Relaxed structures from a DFT study of the midpoint of the slip by 1/2[1-11] on (110) in a random bcc Mo0.667Re0.333 alloy

They can include metastable forms and reference structures, such as a clean host or a free molecule. Learned potentials proposed many of the starting structures, and made any amorphous part.

The alloy (Mo48Re24), relaxed in r2SCAN with the slip held at 50% of its length:
72
Lattice="7.2304 -5.1127 0 1.8076 10.2253 0 -1.3557 0 13.4234" pbc="T T T"
Mo 5.826 -1.369 1.218
Mo 2.262 1.302 1.206
Mo 1.389 3.824 1.223
Mo 3.231 6.456 1.232
Mo 6.767 -3.854 1.255
Mo 3.214 -1.215 1.28
Mo 7.637 1.237 1.28
Re 5.047 1.333 1.257
Re 4.046 3.831 1.306
Mo 2.197 8.949 1.253
Re 6.778 3.851 1.382
Re 5.804 6.353 1.353
Mo 6.767 -0.031 3.449
Mo 0.462 2.568 3.447
Re 3.188 2.554 3.448
Re 2.261 5.115 3.424
Re 4.955 -2.57 3.488
Mo 1.372 0.02 3.472
Mo 4.06 -0.002 3.459
Mo 5.869 2.552 3.493
Re 4.959 5.109 3.501
Mo 7.682 5.134 3.5
Mo 1.371 7.656 3.466
Mo 4.048 7.677 3.483
Mo 6.794 -3.81 5.678
Re 3.157 -1.297 5.688
Mo 5.882 -1.269 5.693
Mo 2.248 1.283 5.702
Mo 4.951 1.259 5.681
Mo 7.7 1.272 5.664
Mo 4.044 3.834 5.692
Mo 6.774 3.829 5.667
Mo 1.384 3.852 5.663
Re 3.193 6.389 5.654
Re 5.896 6.379 5.725
Re 2.239 8.969 5.683
Mo 4.966 -2.551 7.895
Re 1.366 -0.008 7.891
Mo 4.07 0.001 7.927
Mo 6.782 0.014 7.893
Mo 3.168 2.544 7.929
Re 0.446 2.572 7.906
Mo 5.882 2.574 7.898
Re 2.251 5.102 7.913
Mo 4.956 5.099 7.893
Re 7.678 5.133 7.883
Mo 4.06 7.648 7.906
Mo 1.373 7.662 7.88
Mo 3.172 -1.28 10.103
Re 5.874 -1.276 10.095
Re -0.448 1.256 10.079
Mo 2.263 1.289 10.116
Re 4.973 1.295 10.148
Mo 1.358 3.832 10.116
Mo 6.771 3.836 10.107
Mo 0.442 6.371 10.116
Mo 3.176 6.376 10.133
Re 5.867 6.381 10.105
Mo 2.253 8.93 10.086
Mo 4.067 3.847 10.162
Re 5.003 -2.542 12.22
Mo 1.346 -0.032 12.24
Mo 4.051 0.011 12.346
Mo 6.765 -0.022 12.291
Re 0.465 2.531 12.25
Re 3.133 2.557 12.338
Mo 7.697 5.143 12.28
Re 1.34 7.675 12.257
Mo 5.903 2.601 12.39
Mo 2.208 5.085 12.38
Mo 5.007 5.147 12.386
Mo 4.074 7.653 12.368

The alloy (Mo48Re24), relaxed in r2SCAN with the slip held at 50% of its length:
72
Lattice="7.2304 -5.1127 0 1.8076 10.2253 0 0.4519 -1.2782 13.4201" pbc="T T T"
Re 5.439 -3.788 1.094
Mo 4.537 -1.312 1.08
Mo 1.835 -1.215 1.088
Mo 7.219 -1.237 1.073
Mo 0.856 1.194 1.146
Re 6.297 1.216 1.057
Mo 3.637 1.347 1.091
Re 8.09 3.722 1.114
Mo 2.688 3.821 1.097
Mo 1.813 6.427 1.105
Mo 4.533 6.366 1.103
Re 5.447 3.931 1.181
Mo 7.655 1.28 3.427
Re 4.082 3.792 3.432
Mo 2.255 8.95 3.405
Mo 3.192 -1.265 3.523
Mo 5.862 -1.265 3.49
Mo 2.244 1.281 3.454
Re 4.973 1.307 3.485
Mo 1.337 3.816 3.489
Re 6.793 3.869 3.541
Mo 3.19 6.349 3.508
Mo 5.898 6.396 3.475
Re 6.746 -3.84 3.567
Re 4.952 -2.574 5.706
Mo 7.689 -2.553 5.692
Mo 1.373 0.012 5.689
Mo 4.059 0.017 5.702
Mo 6.761 -0.014 5.685
Mo 3.188 2.572 5.69
Mo 5.863 2.558 5.661
Mo 8.586 2.559 5.658
Mo 2.271 5.109 5.663
Re 4.996 5.108 5.667
Re 7.708 5.094 5.692
Re 4.045 7.69 5.675
Mo 6.777 -3.824 7.893
Re 3.183 -1.288 7.9
Mo 5.881 -1.278 7.917
Re 2.237 1.284 7.895
Mo 4.977 1.263 7.921
Mo 7.694 1.301 7.872
Re 4.048 3.812 7.892
Mo 6.765 3.831 7.893
Mo 1.364 3.851 7.905
Mo 3.187 6.388 7.874
Mo 5.861 6.368 7.89
Re 2.255 8.965 7.868
Mo 4.973 -2.557 10.113
Re 7.689 -2.573 10.095
Re 1.369 -0.021 10.102
Mo 4.05 0.019 10.116
Re 6.786 0.013 10.123
Mo 5.878 2.573 10.106
Mo 8.603 2.555 10.108
Mo 2.244 5.089 10.111
Mo 4.967 5.109 10.134
Re 7.68 5.113 10.09
Mo 4.045 7.662 10.104
Mo 3.176 2.536 10.15
Re 6.801 -3.855 12.311
Mo 3.164 -1.257 12.312
Mo 5.868 -1.282 12.281
Re 2.226 1.276 12.338
Mo 7.667 1.298 12.337
Mo 1.347 3.843 12.315
Mo 4.062 3.821 12.337
Mo 6.8 3.829 12.343
Re 3.168 6.394 12.33
Mo 5.872 6.382 12.309
Mo 2.243 8.956 12.342
Re 5.005 1.287 12.358

The alloy (Mo48Re24), relaxed in r2SCAN with the slip held at 50% of its length:
72
Lattice="7.2304 -5.1127 0 1.8076 10.2253 0 -0.4519 1.2782 13.4229" pbc="T T T"
Mo 4.534 -1.268 1.125
Mo 7.198 -1.29 1.124
Mo 0.892 1.264 1.121
Mo 3.612 1.294 1.107
Re 6.328 1.291 1.098
Mo 2.705 3.822 1.07
Re 5.408 3.842 1.081
Re 8.156 3.818 1.125
Mo 1.798 6.382 1.127
Mo 4.532 6.405 1.102
Re 7.22 6.406 1.134
Mo 3.625 8.957 1.158
Re 4.551 2.555 3.224
Re 3.611 5.076 3.237
Re 6.319 5.052 3.192
Re 6.298 -2.591 3.331
Mo 1.835 2.621 3.296
Mo 7.241 2.587 3.326
Mo 0.87 5.115 3.285
Mo 2.726 7.62 3.341
Mo 2.726 0.029 3.408
Mo 5.393 0.019 3.374
Mo 5.417 7.614 3.4
Mo 1.816 10.308 3.362
Mo 7.643 5.065 5.597
Mo 4.961 5.229 5.6
Re 5.02 -2.481 5.734
Mo 6.805 -0.015 5.72
Mo 0.489 2.482 5.654
Mo 5.82 2.458 5.654
Mo 3.186 2.576 5.679
Mo 2.303 5.133 5.654
Mo 1.353 7.694 5.716
Re 4.078 7.72 5.747
Re 4.03 -0.061 5.803
Re 1.344 0.003 5.793
Re 6.769 -3.807 7.868
Mo 3.152 -1.31 7.948
Mo 5.904 -1.284 7.906
Re 2.272 1.28 7.901
Mo 4.983 1.274 7.914
Mo 7.688 1.287 7.895
Re 1.354 3.843 7.885
Mo 4.077 3.822 7.873
Mo 6.767 3.868 7.867
Re 3.142 6.369 7.897
Mo 5.87 6.383 7.852
Mo 2.25 8.952 7.91
Re 4.968 -2.557 10.085
Mo 1.34 -0.01 10.119
Mo 4.071 0.01 10.106
Re 6.784 -0.012 10.111
Re 0.471 2.525 10.078
Mo 3.156 2.58 10.111
Re 5.884 2.573 10.105
Mo 2.261 5.085 10.119
Mo 4.97 5.131 10.096
Mo 7.697 5.114 10.095
Mo 1.338 7.643 10.122
Mo 4.059 7.662 10.128
Mo 6.761 -3.814 12.342
Mo 3.172 -1.284 12.336
Re 5.891 -1.28 12.29
Mo 2.251 1.277 12.32
Mo 4.972 1.273 12.318
Mo 7.67 1.292 12.327
Re 1.334 3.836 12.338
Re 4.086 3.812 12.294
Mo 6.773 3.853 12.335
Mo 3.161 6.386 12.34
Mo 5.893 6.387 12.312
Re 2.258 8.954 12.351

The alloy (Mo48Re24), relaxed in r2SCAN with the slip held at 50% of its length:
72
Lattice="7.2304 -5.1127 0 1.8076 10.2253 0 1.3557 0 13.4191" pbc="T T T"
Mo 4.541 -1.275 1.094
Mo 7.218 -1.294 1.111
Mo 0.878 1.262 1.117
Mo 3.625 1.314 1.1
Re 6.325 1.291 1.12
Mo 2.716 3.807 1.113
Re 8.135 3.812 1.14
Re 5.41 3.869 1.113
Mo 1.806 6.38 1.12
Mo 4.515 6.398 1.116
Re 7.211 6.393 1.124
Mo 3.625 8.966 1.13
Re 6.319 -2.555 3.331
Mo 2.723 0.038 3.338
Mo 5.392 -0.003 3.334
Mo 8.118 -0.013 3.308
Mo 7.227 2.548 3.323
Mo 1.812 2.566 3.342
Re 4.529 2.564 3.346
Re 3.628 5.112 3.316
Re 6.323 5.077 3.326
Mo 9.038 5.131 3.334
Mo 2.725 7.663 3.329
Mo 5.431 7.653 3.328
Re 7.237 6.405 5.447
Mo 7.21 -1.259 5.548
Mo 6.298 1.249 5.506
Mo 2.678 3.834 5.514
Mo 8.129 3.796 5.502
Mo 5.483 3.869 5.549
Mo 1.876 6.4 5.512
Re 4.524 6.358 5.517
Re 3.686 8.983 5.469
Re 4.498 -1.285 5.558
Mo 0.837 1.254 5.584
Mo 3.613 1.311 5.631
Mo 4.965 -2.564 7.835
Mo 7.699 5.114 7.826
Mo 4.069 7.672 7.789
Mo 7.745 -2.532 7.949
Re 1.314 -0.006 7.9
Mo 6.756 -0.004 7.947
Mo 5.858 2.542 7.901
Mo 8.587 2.554 7.937
Mo 2.277 5.119 7.909
Re 4.041 -0.005 7.971
Re 3.203 2.581 7.953
Re 4.944 5.091 7.952
Re 6.76 -3.836 10.073
Mo 3.162 -1.306 10.098
Mo 5.877 -1.292 10.102
Re 8.605 -1.279 10.11
Re 2.264 1.256 10.078
Mo 4.964 1.303 10.124
Re 7.681 1.288 10.108
Mo 4.071 3.814 10.147
Mo 9.51 3.833 10.092
Mo 6.783 3.854 10.099
Mo 3.15 6.381 10.126
Mo 5.864 6.39 10.085
Mo 4.977 -2.563 12.312
Re 7.701 -2.575 12.274
Mo 1.339 0.015 12.327
Mo 4.053 0.002 12.291
Mo 6.781 -0.003 12.298
Re 5.898 2.544 12.316
Re 3.151 2.564 12.337
Mo 8.576 2.579 12.337
Mo 2.248 5.122 12.335
Mo 4.973 5.115 12.325
Mo 7.693 5.109 12.314
Re 4.063 7.669 12.328

The alloy (Mo48Re24), relaxed in r2SCAN with the slip held at 50% of its length:
72
Lattice="7.2304 -5.1127 0 1.8076 10.2253 0 -1.3557 0 13.4252" pbc="T T T"
Re 5.402 -3.841 1.115
Mo 1.816 -1.259 1.096
Mo 4.535 -1.274 1.105
Mo 7.226 -1.301 1.098
Mo 0.882 1.269 1.122
Mo 3.62 1.306 1.073
Re 6.321 1.287 1.109
Mo 2.718 3.815 1.094
Re 8.132 3.831 1.148
Re 5.411 3.86 1.107
Mo 1.809 6.379 1.116
Mo 4.521 6.4 1.094
Mo 3.613 -2.556 3.324
Mo -0.005 0.004 3.334
Mo 2.737 0.019 3.343
Mo 5.413 -0.009 3.325
Mo 7.219 2.549 3.325
Mo 1.813 2.555 3.305
Re 4.549 2.57 3.313
Mo 0.881 5.09 3.319
Re 3.62 5.116 3.279
Mo 2.711 7.664 3.317
Re 6.303 -2.57 3.372
Re 6.334 5.122 3.36
Re 1.794 -1.283 5.493
Mo 0.9 1.31 5.546
Mo 3.623 1.282 5.545
Mo 2.741 3.844 5.497
Mo 5.416 3.837 5.537
Mo 1.819 6.379 5.484
Re 4.552 6.4 5.53
Re 5.444 -3.843 5.598
Re 4.528 -1.298 5.586
Mo 7.219 -1.274 5.559
Mo 6.298 1.266 5.556
Mo 8.121 3.845 5.552
Re 3.583 5.088 7.635
Mo 3.566 -2.616 7.718
Re 2.711 -0.043 7.653
Re 0.068 0.06 7.704
Re 1.848 2.593 7.665
Mo 7.279 2.606 7.706
Mo 0.913 5.138 7.737
Mo 2.708 7.676 7.7
Mo 5.419 0.014 7.826
Mo 4.479 2.519 7.824
Mo 6.289 5.086 7.824
Mo 6.329 -2.557 7.862
Mo 2.267 1.296 9.99
Mo 3.191 -1.273 10.066
Re -0.518 1.196 10.132
Mo 1.303 3.784 10.124
Mo 4.139 3.914 10.09
Mo 0.419 6.368 10.132
Mo 3.138 6.357 10.076
Mo 2.289 8.929 10.083
Re 5.915 -1.243 10.161
Re 4.932 1.289 10.242
Mo 6.744 3.793 10.18
Re 5.95 6.446 10.16
Re 4.978 -2.548 12.332
Mo 1.359 0.006 12.291
Mo 4.051 -0.011 12.307
Re 0.447 2.535 12.271
Re 3.162 2.56 12.293
Mo 2.265 5.104 12.309
Mo 4.971 5.124 12.319
Mo 7.683 5.11 12.339
Re 1.36 7.67 12.335
Mo 4.075 7.657 12.302
Mo 6.775 0.015 12.364
Mo 5.865 2.583 12.361

The alloy (Mo48Re24), relaxed in r2SCAN with the slip held at 50% of its length:
72
Lattice="7.2304 -5.1127 0 1.8076 10.2253 0 0.4519 -1.2782 13.4159" pbc="T T T"
Re 5.402 -3.827 1.101
Mo 1.817 -1.268 1.118
Mo 4.546 -1.27 1.098
Mo 7.209 -1.299 1.069
Mo 0.877 1.28 1.122
Mo 3.62 1.296 1.08
Re 6.331 1.295 1.115
Mo 2.722 3.817 1.108
Re 5.413 3.842 1.091
Mo 1.792 6.374 1.105
Mo 4.529 6.4 1.134
Re 8.135 3.833 1.154
Mo 7.229 -5.104 3.331
Mo 3.607 -2.565 3.321
Mo 2.743 0.018 3.34
Mo 5.41 -0.01 3.311
Mo 8.119 -0.018 3.315
Mo 1.807 2.56 3.293
Re 4.545 2.571 3.328
Mo 7.219 2.552 3.315
Re 3.603 5.11 3.283
Re 6.338 5.115 3.337
Mo 2.716 7.669 3.326
Re 6.312 -2.566 3.352
Re 1.788 -1.26 5.539
Mo 7.236 -1.274 5.538
Mo 0.925 1.292 5.549
Mo 3.607 1.288 5.546
Mo 6.311 1.261 5.545
Mo 2.738 3.849 5.535
Mo 5.402 3.837 5.541
Mo 8.126 3.833 5.538
Mo 1.819 6.389 5.515
Re 4.549 6.393 5.523
Re 5.44 -3.851 5.554
Re 4.514 -1.29 5.561
Re 7.217 -5.079 7.737
Mo 3.603 -2.585 7.725
Mo 8.151 0.015 7.75
Mo 7.245 2.566 7.745
Mo 2.737 7.661 7.732
Mo 6.338 -2.545 7.753
Re 2.723 0.01 7.772
Mo 5.406 0.009 7.755
Re 1.796 2.535 7.76
Mo 4.532 2.54 7.782
Re 3.591 5.097 7.755
Mo 6.314 5.114 7.774
Re 5.449 -3.763 9.899
Mo 4.495 -1.323 9.933
Re 7.241 -1.252 9.877
Mo 1.787 -1.25 9.873
Mo 2.697 3.777 9.935
Mo 5.466 3.894 9.948
Re 0.882 1.24 10.018
Re 6.339 1.204 9.985
Mo 3.642 1.327 10.015
Mo 8.126 3.791 9.959
Mo 1.809 6.407 9.973
Mo 4.488 6.355 10.007
Re 6.762 -3.85 12.301
Mo 3.13 -1.286 12.318
Mo 5.893 -1.257 12.261
Re 2.255 1.261 12.282
Mo 7.702 1.306 12.316
Mo 1.358 3.821 12.332
Mo 4.067 3.83 12.304
Mo 5.879 6.399 12.278
Mo 2.249 8.976 12.322
Re 4.987 1.276 12.358
Mo 6.782 3.825 12.403
Re 3.159 6.391 12.424

The alloy (Mo48Re24), relaxed in r2SCAN with the slip held at 50% of its length:
72
Lattice="7.2306 -5.1128 0 1.8076 10.2256 0 -1.3557 0 13.419" pbc="T T T"
Mo 3.17 -1.3 1.227
Mo 2.211 1.237 1.197
Mo 4.972 1.298 1.175
Mo 4.035 3.859 1.18
Mo 5.904 6.401 1.246
Re 6.775 -3.832 1.345
Re 5.912 -1.252 1.261
Re 1.29 3.815 1.33
Mo 6.848 3.874 1.306
Mo 3.132 6.348 1.278
Re 2.284 8.916 1.34
Mo 7.676 1.297 1.366
Mo 4.064 0.011 3.431
Mo 3.176 2.563 3.433
Re 5.84 2.569 3.441
Re 4.983 5.126 3.444
Re 4.98 -2.552 3.454
Mo 1.354 0.014 3.488
Mo 6.755 0.003 3.486
Mo 0.46 2.538 3.491
Mo 2.28 5.09 3.489
Mo 7.684 5.091 3.477
Re 1.358 7.658 3.522
Mo 4.07 7.669 3.477
Re 6.747 -3.827 5.686
Mo 3.187 -1.272 5.675
Mo 5.868 -1.285 5.68
Re 2.284 1.295 5.686
Mo 4.983 1.294 5.673
Mo 7.677 1.288 5.69
Mo 1.342 3.821 5.686
Re 4.07 3.811 5.663
Re 6.779 3.846 5.677
Mo 3.166 6.388 5.688
Mo 5.862 6.36 5.672
Mo 2.273 8.977 5.703
Re 4.98 -2.572 7.908
Mo 1.353 0.018 7.896
Mo 4.085 0.018 7.908
Mo 6.763 -0.024 7.921
Mo 0.43 2.517 7.908
Mo 3.187 2.584 7.895
Re 5.882 2.567 7.896
Mo 2.254 5.085 7.88
Re 4.994 5.141 7.883
Re 7.671 5.084 7.926
Mo 1.337 7.665 7.897
Mo 4.077 7.674 7.893
Mo 3.188 -1.287 10.082
Mo 2.272 1.285 10.095
Mo 4.981 1.301 10.138
Mo 1.343 3.822 10.113
Mo 4.086 3.859 10.089
Mo 0.426 6.384 10.105
Mo 3.155 6.391 10.065
Re 5.906 6.388 10.14
Mo 2.232 8.948 10.104
Re 5.861 -1.289 10.15
Re -0.464 1.273 10.166
Re 6.789 3.845 10.158
Re 1.379 0.027 12.219
Re 2.261 5.155 12.237
Mo 4.064 7.662 12.237
Re 4.036 -0.057 12.287
Re 3.155 2.546 12.271
Mo 5.809 2.519 12.349
Mo 0.508 2.612 12.313
Mo 4.92 5.07 12.282
Mo 1.377 7.718 12.336
Mo 4.99 -2.576 12.392
Mo 6.801 0.025 12.386
Mo 7.686 5.106 12.414

The alloy (Mo48Re24), relaxed in r2SCAN with the slip held at 50% of its length:
72
Lattice="7.2306 -5.1128 0 1.8076 10.2256 0 0.4519 -1.2782 13.4269" pbc="T T T"
Re 7.243 -1.263 0.978
Re 1.803 -1.211 0.993
Mo 3.62 1.268 1.047
Re 2.706 3.756 1.004
Mo 5.443 -3.75 1.126
Mo 4.481 -1.31 1.094
Mo 6.324 1.26 1.114
Mo 8.139 3.795 1.094
Mo 4.47 6.354 1.15
Re 0.919 1.277 1.189
Mo 5.437 3.884 1.178
Mo 1.816 6.376 1.236
Mo 5.87 -1.273 3.413
Mo 4.974 1.298 3.44
Mo 4.052 3.836 3.437
Mo 1.334 3.89 3.365
Mo 2.27 8.919 3.371
Re 6.805 -3.866 3.548
Mo 3.15 -1.321 3.493
Mo 2.261 1.266 3.496
Mo 5.885 6.348 3.473
Re 7.679 1.271 3.557
Re 6.799 3.866 3.56
Re 3.156 6.433 3.635
Mo 4.991 -2.561 5.695
Mo 7.669 -2.549 5.658
Re 1.329 -0.009 5.662
Re 4.098 0.015 5.675
Mo 6.785 0.003 5.677
Mo 3.135 2.548 5.661
Re 5.857 2.539 5.661
Re 8.601 2.594 5.678
Mo 2.254 5.109 5.686
Mo 4.97 5.104 5.717
Mo 7.69 5.08 5.69
Mo 4.089 7.709 5.707
Re 6.787 -3.845 7.894
Mo 3.17 -1.254 7.887
Mo 5.892 -1.264 7.903
Mo 2.243 1.254 7.882
Mo 4.986 1.299 7.907
Re 7.676 1.283 7.869
Mo 1.346 3.815 7.92
Mo 4.065 3.803 7.868
Re 6.798 3.842 7.896
Mo 3.143 6.398 7.883
Mo 5.884 6.391 7.892
Re 2.254 8.924 7.943
Re 7.665 -2.561 10.122
Mo 4.978 -2.549 10.106
Re 1.353 -0.007 10.103
Mo 4.086 0.015 10.107
Mo 6.786 0.03 10.145
Mo 3.164 2.537 10.137
Mo 5.895 2.584 10.119
Re 8.593 2.552 10.139
Mo 2.243 5.102 10.082
Mo 4.966 5.1 10.088
Re 7.68 5.115 10.126
Mo 4.057 7.663 10.111
Mo 6.777 -3.862 12.34
Re 5.867 -1.305 12.312
Re 3.158 -1.242 12.289
Mo 2.239 1.28 12.299
Re 4.982 1.278 12.342
Mo 6.757 3.81 12.348
Mo 1.383 3.855 12.337
Re 4.069 3.856 12.335
Mo 3.178 6.4 12.321
Mo 5.877 6.384 12.297
Mo 2.241 8.976 12.329
Mo 7.687 1.261 12.366

The alloy (Mo48Re24), relaxed in r2SCAN with the slip held at 50% of its length:
72
Lattice="7.2306 -5.1128 0 1.8076 10.2256 0 -0.4519 1.2782 13.4191" pbc="T T T"
Mo 4.508 -1.291 1.093
Re 7.241 -1.262 1.106
Re 0.919 1.289 1.131
Mo 3.614 1.274 1.117
Mo 6.306 1.289 1.087
Re 2.709 3.808 1.124
Mo 5.409 3.845 1.147
Mo 8.143 3.866 1.138
Mo 1.812 6.393 1.093
Mo 4.511 6.367 1.115
Mo 7.235 6.374 1.143
Re 3.611 8.937 1.116
Re 6.376 -2.539 3.226
Re 7.207 2.519 3.235
Mo 2.706 0.014 3.273
Mo 5.431 -0.018 3.315
Mo 4.512 2.556 3.324
Mo 0.897 5.135 3.259
Mo 3.602 5.171 3.339
Mo 5.45 7.642 3.327
Re 2.699 7.681 3.269
Mo 1.798 2.545 3.412
Re 6.349 5.144 3.412
Mo 1.785 10.154 3.392
Mo 4.979 -2.507 5.618
Mo 5.885 2.584 5.646
Mo 1.374 7.726 5.606
Mo 4.078 -0.01 5.714
Mo 6.787 0.047 5.707
Mo 1.389 0.082 5.706
Re 0.411 2.488 5.694
Mo 2.227 5.009 5.679
Re 4.977 5.109 5.708
Mo 4.051 7.582 5.683
Re 3.177 2.587 5.774
Re 7.674 5.112 5.799
Re 6.774 -3.814 7.913
Mo 3.176 -1.281 7.888
Re 5.87 -1.32 7.88
Mo 2.258 1.295 7.912
Mo 4.987 1.298 7.916
Mo 7.662 1.262 7.886
Mo 1.329 3.813 7.904
Re 6.783 3.814 7.895
Mo 4.101 3.858 7.906
Mo 3.14 6.377 7.875
Re 5.911 6.401 7.855
Mo 2.252 8.942 7.877
Re 4.976 -2.533 10.136
Mo 1.344 -0.011 10.095
Mo 4.068 0.005 10.099
Re 6.762 -0.006 10.105
Re 0.465 2.543 10.132
Mo 3.176 2.566 10.121
Mo 5.874 2.576 10.136
Mo 2.259 5.093 10.107
Mo 4.99 5.143 10.113
Re 7.68 5.124 10.076
Mo 1.342 7.655 10.094
Mo 4.07 7.653 10.065
Mo 6.778 -3.834 12.332
Mo 3.163 -1.282 12.321
Mo 5.882 -1.299 12.337
Re 2.255 1.31 12.324
Re 4.982 1.251 12.313
Mo 7.699 1.285 12.313
Re 4.046 3.834 12.339
Mo 6.776 3.832 12.339
Mo 1.335 3.861 12.328
Re 3.167 6.401 12.323
Mo 5.867 6.361 12.323
Mo 2.264 8.973 12.296

The alloy (Mo48Re24), relaxed in r2SCAN with the slip held at 50% of its length:
72
Lattice="7.2306 -5.1128 0 1.8076 10.2256 0 1.3557 0 13.4199" pbc="T T T"
Mo 4.506 -1.289 1.118
Re 7.231 -1.264 1.121
Re 0.913 1.286 1.125
Mo 3.614 1.252 1.094
Mo 6.32 1.291 1.091
Re 2.715 3.821 1.095
Mo 5.426 3.837 1.124
Mo 8.147 3.857 1.132
Mo 1.798 6.392 1.146
Mo 4.506 6.378 1.133
Mo 7.237 6.4 1.113
Re 3.604 8.926 1.105
Re 6.341 -2.569 3.337
Mo 2.688 0.007 3.336
Mo 5.445 -0.001 3.299
Mo 8.139 -0.014 3.32
Mo 1.796 2.544 3.338
Re 7.232 2.549 3.338
Mo 4.515 2.57 3.284
Mo 3.601 5.099 3.328
Re 6.358 5.141 3.339
Mo 5.417 7.674 3.336
Mo 9.042 5.097 3.356
Re 2.699 7.683 3.355
Re 5.419 3.813 5.43
Mo 4.51 -1.273 5.478
Re 0.873 1.263 5.542
Re 3.677 1.333 5.452
Mo 6.302 1.274 5.511
Mo 2.72 3.821 5.545
Re 8.138 3.829 5.516
Mo 4.498 6.375 5.47
Mo 7.234 -1.294 5.57
Mo 7.222 6.344 5.614
Mo 1.797 6.416 5.56
Mo 3.655 9.021 5.613
Mo 4.029 0.006 7.838
Mo 5.005 5.072 7.83
Re 7.635 -2.578 7.886
Mo 5.026 -2.516 7.929
Mo 3.11 2.498 7.934
Mo 5.904 2.568 7.882
Re 8.649 2.615 7.866
Mo 2.246 5.059 7.933
Re 7.642 5.096 7.941
Mo 4.031 7.627 7.886
Re 1.366 0.028 7.99
Mo 6.831 0.057 7.952
Re 6.795 -3.827 10.101
Mo 3.151 -1.277 10.093
Mo 5.866 -1.253 10.107
Re 8.565 -1.297 10.134
Re 2.274 1.278 10.116
Mo 4.98 1.288 10.118
Mo 7.694 1.31 10.116
Mo 4.071 3.814 10.098
Re 9.48 3.834 10.097
Mo 6.79 3.851 10.107
Mo 3.16 6.368 10.092
Mo 5.869 6.381 10.091
Mo 4.977 -2.559 12.292
Mo 7.688 -2.577 12.332
Mo 1.353 0.007 12.314
Re 4.061 0.021 12.309
Re 6.791 -0.027 12.323
Re 5.853 2.548 12.309
Mo 8.584 2.548 12.336
Mo 3.149 2.587 12.334
Mo 2.277 5.124 12.31
Re 4.975 5.128 12.323
Mo 7.667 5.087 12.318
Mo 4.071 7.694 12.304

The alloy (Mo48Re24), relaxed in r2SCAN with the slip held at 50% of its length:
72
Lattice="7.2306 -5.1128 0 1.8076 10.2256 0 -1.3557 0 13.4132" pbc="T T T"
Mo 5.423 -3.827 1.107
Re 1.793 -1.291 1.098
Mo 4.518 -1.295 1.117
Re 7.218 -1.259 1.111
Re 0.915 1.285 1.087
Mo 3.609 1.253 1.105
Mo 6.324 1.292 1.097
Re 2.721 3.817 1.098
Mo 5.417 3.835 1.126
Mo 8.147 3.852 1.121
Mo 1.812 6.398 1.13
Mo 4.507 6.376 1.137
Re 6.342 -2.571 3.33
Mo 3.609 -2.543 3.34
Mo 0.005 -0.016 3.308
Mo 2.697 0.009 3.333
Mo 5.425 0.005 3.333
Mo 1.804 2.544 3.323
Mo 4.521 2.569 3.307
Re 7.213 2.562 3.335
Mo 0.908 5.099 3.308
Re 6.347 5.124 3.338
Mo 3.622 5.104 3.358
Re 2.704 7.668 3.36
Mo 1.821 -1.255 5.548
Mo 4.537 -1.268 5.54
Mo 7.221 -1.28 5.548
Re 0.861 1.269 5.543
Re 3.642 1.292 5.543
Mo 6.341 1.291 5.526
Mo 2.697 3.806 5.53
Re 8.136 3.859 5.541
Mo 1.795 6.402 5.537
Mo 4.534 6.384 5.541
Mo 5.412 -3.845 5.556
Re 5.434 3.817 5.555
Re 6.321 -2.544 7.729
Mo 2.669 0.005 7.712
Mo 1.814 2.53 7.721
Re 7.221 2.565 7.722
Mo 0.903 5.087 7.738
Mo 3.625 5.085 7.696
Re 6.382 5.129 7.729
Mo 2.688 7.644 7.689
Mo 3.619 -2.562 7.802
Re -0.001 0.004 7.788
Mo 5.431 0.019 7.793
Mo 4.531 2.57 7.754
Re 6.783 3.837 10.031
Re 5.818 -1.316 10.112
Mo 3.192 -1.237 10.144
Re -0.407 1.311 10.075
Mo 2.238 1.297 10.119
Mo 1.33 3.826 10.146
Mo 4.075 3.834 10.145
Mo 0.455 6.368 10.094
Mo 3.209 6.388 10.088
Mo 2.238 8.942 10.084
Mo 5.02 1.318 10.181
Re 5.823 6.353 10.151
Mo 4.985 -2.581 12.295
Re 1.346 0.015 12.304
Re 4.074 -0.007 12.325
Mo 6.788 -0.006 12.326
Re 3.144 2.548 12.315
Mo 0.43 2.583 12.318
Mo 5.891 2.562 12.33
Re 2.261 5.131 12.32
Mo 4.971 5.084 12.319
Mo 7.684 5.117 12.274
Mo 1.352 7.683 12.295
Mo 4.057 7.678 12.323
